Relaxed surfaces of ErPt3 (Pm-3m)

Miller indices refer to the conventional cell with roughly a = 4.0 Å. A slab's termination, or an adsorbate's site, needn't be the most stable one. Unless it was free, the lattice is the bulk crystal's, which may come from another functional.

A (111) slab (7 Er and 21 Pt atoms), relaxed in r2SCAN:
28
Lattice="5.7497 0 0 2.8748 4.9794 0 0 0 29.3638" pbc="T T F"
Er 5.75 3.32 7.559
Pt 1.45 0.837 7.697
Pt 4.3 0.837 7.697
Pt 2.875 3.305 7.697
Er 2.875 1.66 9.986
Pt 5.75 1.673 9.991
Pt 4.324 4.143 9.991
Pt 7.176 4.143 9.991
Er 0 0 12.34
Pt 4.314 2.491 12.341
Pt 7.185 2.491 12.341
Pt 5.75 4.977 12.341
Pt 1.437 0.83 14.682
Pt 4.312 0.83 14.682
Pt 2.875 3.32 14.682
Er 5.75 3.32 14.682
Er 2.875 1.66 17.024
Pt 5.75 1.662 17.023
Pt 4.314 4.148 17.023
Pt 7.185 4.148 17.023
Er 0 0 19.378
Pt 4.324 2.496 19.373
Pt 7.176 2.496 19.373
Pt 5.75 4.966 19.373
Pt 1.425 0.823 21.667
Pt 4.325 0.823 21.667
Pt 2.875 3.334 21.667
Er 5.75 3.32 21.805

A (110) slab (10 Er and 30 Pt atoms), relaxed in r2SCAN:
40
Lattice="5.7497 0 0 0 8.1313 0 0 0 29.6542" pbc="T T F"
Pt 1.478 6.098 7.846
Pt 4.271 6.098 7.846
Er 0 0.012 9.048
Er 0 4.053 9.048
Pt 2.875 0.042 9.173
Pt 2.875 4.024 9.173
Pt 1.436 2.033 10.434
Pt 4.314 2.033 10.434
Pt 1.416 6.098 10.556
Pt 4.333 6.098 10.556
Pt 0 0.034 11.926
Pt 0 4.032 11.926
Er 2.875 0.03 11.968
Er 2.875 4.036 11.968
Pt 1.424 2.033 13.422
Pt 4.326 2.033 13.422
Pt 1.44 6.098 13.361
Pt 4.31 6.098 13.361
Er 0 0 14.827
Pt 2.875 0 14.827
Er 0 4.066 14.827
Pt 2.875 4.066 14.827
Pt 1.424 6.098 16.233
Pt 4.326 6.098 16.233
Pt 1.44 2.033 16.293
Pt 4.31 2.033 16.293
Pt 0 4.1 17.728
Er 2.875 4.096 17.687
Pt 0 8.097 17.728
Er 2.875 8.101 17.687
Pt 1.416 2.033 19.098
Pt 4.333 2.033 19.098
Pt 1.436 6.098 19.22
Pt 4.314 6.098 19.22
Pt 2.875 4.107 20.481
Pt 2.875 8.09 20.481
Er 0 4.078 20.606
Er 0 8.119 20.606
Pt 1.478 2.033 21.809
Pt 4.271 2.033 21.809

A (221) slab (16 Er and 48 Pt atoms), relaxed in r2SCAN:
64
Lattice="5.7497 0 0 0 17.2491 0 0 0 26.1217" pbc="T T F"
Er 2.875 16.169 7.703
Pt 0 16.129 7.873
Pt 1.389 5.155 8.435
Pt 4.361 5.155 8.435
Pt 1.441 13.873 8.438
Pt 4.308 13.873 8.438
Er 2.875 2.839 8.925
Er 0 11.49 8.921
Pt 0 2.757 9.035
Pt 2.875 11.522 9.071
Pt 1.457 0.475 9.583
Pt 4.292 0.475 9.583
Pt 1.454 9.205 9.692
Pt 4.296 9.205 9.692
Er 2.875 6.758 10.201
Pt 0 6.836 10.254
Pt 2.875 15.366 10.413
Er 0 15.331 10.463
Pt 1.452 4.304 10.992
Pt 4.298 4.304 10.992
Pt 1.424 12.939 11.091
Pt 4.326 12.939 11.091
Er 0 1.869 11.679
Pt 2.875 1.88 11.652
Pt 0 10.571 11.71
Er 2.875 10.552 11.721
Pt 1.436 8.14 12.345
Pt 4.314 8.14 12.345
Pt 1.455 16.763 12.474
Pt 4.294 16.763 12.474
Er 0 5.767 12.972
Pt 2.875 5.768 12.96
Er 2.875 14.356 13.15
Pt 0 14.356 13.161
Pt 1.419 3.361 13.648
Pt 4.33 3.361 13.648
Pt 1.439 11.983 13.777
Pt 4.311 11.983 13.777
Er 2.875 1.006 14.443
Er 0 9.572 14.401
Pt 2.875 9.553 14.411
Pt 0 0.995 14.469
Pt 1.451 7.184 15.031
Pt 4.298 7.184 15.031
Pt 1.423 15.82 15.13
Pt 4.326 15.82 15.13
Pt 0 4.757 15.708
Er 2.875 4.793 15.659
Pt 2.875 13.288 15.867
Er 0 13.366 15.921
Pt 1.421 10.919 16.43
Pt 4.328 10.919 16.43
Pt 1.417 2.4 16.539
Pt 4.332 2.4 16.539
Pt 2.875 0.118 17.087
Pt 0 8.602 17.05
Er 0 0.036 17.197
Er 2.875 8.634 17.201
Pt 1.433 6.251 17.684
Pt 4.316 6.251 17.684
Pt 1.486 14.969 17.687
Pt 4.264 14.969 17.687
Pt 2.875 3.995 18.249
Er 0 3.955 18.419

A (211) slab (14 Er and 42 Pt atoms), relaxed in r2SCAN:
56
Lattice="5.7497 0 0 0 14.0838 0 0 0 26.8985" pbc="T T F"
Er 2.875 11.745 7.728
Pt 0 12.054 7.931
Pt 1.51 0.121 8.512
Pt 4.239 0.121 8.512
Pt 1.473 7.052 8.643
Pt 4.277 7.052 8.643
Er 0 2.434 9.19
Er 0 9.394 9.163
Pt 2.875 9.372 9.222
Pt 2.875 2.354 9.338
Pt 1.437 4.684 10.074
Pt 4.312 4.684 10.074
Pt 1.462 11.662 10.171
Pt 4.288 11.662 10.171
Pt 0 0.019 10.932
Er 2.875 0 10.963
Pt 0 7.039 10.976
Er 2.875 7.048 11.013
Pt 1.416 2.369 11.756
Pt 4.334 2.369 11.756
Pt 1.421 9.393 11.805
Pt 4.329 9.393 11.805
Er 0 4.691 12.574
Pt 2.875 4.672 12.616
Pt 2.875 11.731 12.643
Er 0 11.751 12.652
Pt 1.437 0 13.449
Pt 4.312 0 13.449
Pt 1.437 7.042 13.449
Pt 4.312 7.042 13.449
Er 2.875 2.333 14.246
Pt 0 2.353 14.255
Pt 0 9.412 14.282
Er 2.875 9.393 14.324
Pt 1.454 4.69 15.093
Pt 4.296 4.69 15.093
Pt 1.459 11.715 15.142
Pt 4.291 11.715 15.142
Er 0 0 15.936
Er 0 7.036 15.885
Pt 2.875 7.045 15.923
Pt 2.875 14.065 15.966
Pt 1.413 2.422 16.728
Pt 4.337 2.422 16.728
Pt 1.437 9.4 16.824
Pt 4.312 9.4 16.824
Pt 0 11.73 17.561
Pt 0 4.712 17.677
Er 2.875 4.69 17.735
Er 2.875 11.65 17.708
Pt 1.402 7.031 18.255
Pt 4.348 7.031 18.255
Pt 1.364 13.963 18.386
Pt 4.385 13.963 18.386
Pt 2.875 2.03 18.968
Er 0 2.339 19.171
